Relaxed structures: Fm-3m Ag(111) on Pnma PtGe(001)

12 cells of Ag(111) on 4 of PtGe(001), with [10-1] along [100]; the film is strained by −0.3% and −1.0% in the plane and +0.7% along its normal. The learned potential PET-MAD placed the film on the substrate, for up to three pairs of terminations. DFT then relaxed up to 6 Å on each side of the interface, with the rest of the substrate held and the rest of the film rigid, and the same atoms of each slab alone.

The interface (Ag60Ge32Pt32), relaxed in r2SCAN+rVV10:
124
Lattice="0 5.7568 0 -14.8513 0 0 0 0 35.84" pbc="T T F"
Ge -13.923 4.033 6.695
Ge -10.21 4.033 6.695
Ge -6.497 4.033 6.695
Ge -2.784 4.033 6.695
Pt -12.07 5.697 7.434
Pt -8.357 5.697 7.434
Pt -4.644 5.697 7.434
Pt -0.931 5.697 7.434
Pt -12.072 2.88 7.947
Pt -8.36 2.88 7.947
Pt -4.647 2.88 7.947
Pt -0.934 2.88 7.947
Ge -13.924 1.155 8.543
Ge -10.211 1.155 8.543
Ge -6.498 1.155 8.543
Ge -2.785 1.155 8.543
Ge -12.067 4.653 9.706
Ge -8.354 4.653 9.706
Ge -4.641 4.653 9.706
Ge -0.929 4.653 9.706
Pt -13.926 2.902 10.347
Pt -10.213 2.902 10.347
Pt -6.501 2.902 10.347
Pt -2.788 2.902 10.347
Pt -13.924 0.027 11.002
Pt -10.211 0.027 11.002
Pt -6.498 0.027 11.002
Pt -2.785 0.027 11.002
Ge -12.067 1.809 11.651
Ge -8.354 1.809 11.651
Ge -4.641 1.809 11.651
Ge -0.928 1.809 11.651
Ge -13.903 3.989 12.724
Ge -10.209 3.997 12.735
Ge -6.5 3.995 12.734
Ge -2.803 3.987 12.723
Pt -0.928 0.005 13.341
Pt -12.064 0.034 13.406
Pt -8.354 0.033 13.379
Pt -4.643 0.032 13.4
Pt -12.054 2.914 14.02
Pt -8.355 2.915 14.03
Pt -4.654 2.913 14.02
Pt -0.927 2.882 13.992
Ge -13.937 1.09 14.699
Ge -10.199 1.089 14.726
Ge -6.507 1.081 14.728
Ge -2.772 1.092 14.69
Ge -0.924 4.568 15.77
Ge -8.347 4.546 15.893
Ge -12.076 4.721 15.899
Ge -4.631 4.716 15.89
Pt -13.815 2.915 16.365
Pt -10.322 2.901 16.4
Pt -6.398 2.896 16.393
Pt -2.88 2.919 16.353
Pt -14.09 0.054 17.037
Pt -2.624 0.057 17.019
Pt -6.57 0.045 17.093
Pt -10.112 0.052 17.085
Ge -8.357 1.889 17.639
Ge -0.929 2.014 17.596
Ge -12.108 1.585 17.683
Ge -4.593 1.612 17.678
Ag -10.737 4.09 19.297
Ag -5.824 4.061 19.276
Ag -0.84 4.187 19.254
Ag -8.29 5.565 19.516
Ag -3.278 2.749 19.665
Ag -13.272 2.766 19.71
Ag -13.195 5.577 19.706
Ag -3.359 5.558 19.711
Ag -10.713 1.229 19.819
Ag -5.864 1.17 19.839
Ag -0.851 1.156 19.909
Ag -8.274 2.788 19.946
Ag -4.974 2.73 22.003
Ag -12.363 4.136 22.029
Ag -2.463 4.145 22.023
Ag -9.899 5.524 22.022
Ag -12.412 1.26 22.096
Ag -7.461 1.254 22.133
Ag -2.526 1.265 22.12
Ag -9.948 2.698 22.125
Ag -0.025 2.717 22.072
Ag -7.4 4.187 22.085
Ag -14.843 5.532 22.103
Ag -4.955 5.553 22.094
Ag -14.065 1.258 24.44
Ag -9.115 1.258 24.44
Ag -4.164 1.258 24.44
Ag -11.59 2.698 24.44
Ag -6.639 2.698 24.44
Ag -1.689 2.698 24.44
Ag -14.065 4.137 24.44
Ag -9.115 4.137 24.44
Ag -4.164 4.137 24.44
Ag -11.59 5.576 24.44
Ag -6.639 5.576 24.44
Ag -1.689 5.576 24.44
Ag -10.766 1.254 26.804
Ag -5.816 1.254 26.804
Ag -0.865 1.254 26.804
Ag -13.242 2.694 26.804
Ag -8.291 2.694 26.804
Ag -3.341 2.694 26.804
Ag -10.766 4.133 26.804
Ag -5.816 4.133 26.804
Ag -0.865 4.133 26.804
Ag -13.242 5.572 26.804
Ag -8.291 5.572 26.804
Ag -3.341 5.572 26.804
Ag -12.419 1.258 29.178
Ag -7.469 1.258 29.178
Ag -2.518 1.258 29.178
Ag -9.944 2.697 29.178
Ag -4.994 2.697 29.178
Ag -0.043 2.697 29.178
Ag -12.419 4.136 29.178
Ag -7.469 4.136 29.178
Ag -2.518 4.136 29.178
Ag -9.944 5.575 29.178
Ag -4.994 5.575 29.178
Ag -0.043 5.575 29.178

The strained slab of Fm-3m Ag(111) alone (Ag60), relaxed in r2SCAN+rVV10:
60
Lattice="0 5.7568 0 -14.8513 0 0 0 0 23.04" pbc="T T F"
Ag -10.731 1.264 6.785
Ag -5.78 1.27 6.78
Ag -0.832 1.264 6.786
Ag -13.208 2.706 6.785
Ag -8.256 2.704 6.781
Ag -3.302 2.708 6.784
Ag -10.731 4.144 6.783
Ag -5.782 4.143 6.783
Ag -0.832 4.147 6.787
Ag -13.207 5.585 6.782
Ag -8.254 5.582 6.788
Ag -3.306 5.586 6.785
Ag -12.385 1.27 9.162
Ag -7.436 1.266 9.162
Ag -2.483 1.27 9.162
Ag -9.909 2.704 9.161
Ag -4.957 2.708 9.161
Ag -0.011 2.71 9.164
Ag -12.386 4.148 9.161
Ag -7.432 4.143 9.163
Ag -2.483 4.149 9.162
Ag -9.907 5.584 9.165
Ag -4.963 5.587 9.16
Ag -0.008 5.587 9.161
Ag -14.043 1.267 11.522
Ag -9.093 1.267 11.522
Ag -4.142 1.267 11.522
Ag -11.568 2.706 11.522
Ag -6.618 2.706 11.522
Ag -1.667 2.706 11.522
Ag -14.043 4.145 11.522
Ag -9.093 4.145 11.522
Ag -4.142 4.145 11.522
Ag -11.568 5.584 11.522
Ag -6.618 5.584 11.522
Ag -1.667 5.584 11.522
Ag -10.745 1.263 13.886
Ag -5.794 1.263 13.886
Ag -0.844 1.263 13.886
Ag -13.22 2.702 13.886
Ag -8.269 2.702 13.886
Ag -3.319 2.702 13.886
Ag -10.745 4.141 13.886
Ag -5.794 4.141 13.886
Ag -0.844 4.141 13.886
Ag -13.22 5.58 13.886
Ag -8.269 5.58 13.886
Ag -3.319 5.58 13.886
Ag -12.397 1.266 16.26
Ag -7.447 1.266 16.26
Ag -2.497 1.266 16.26
Ag -9.922 2.705 16.26
Ag -4.972 2.705 16.26
Ag -0.021 2.705 16.26
Ag -12.397 4.144 16.26
Ag -7.447 4.144 16.26
Ag -2.497 4.144 16.26
Ag -9.922 5.584 16.26
Ag -4.972 5.584 16.26
Ag -0.021 5.584 16.26
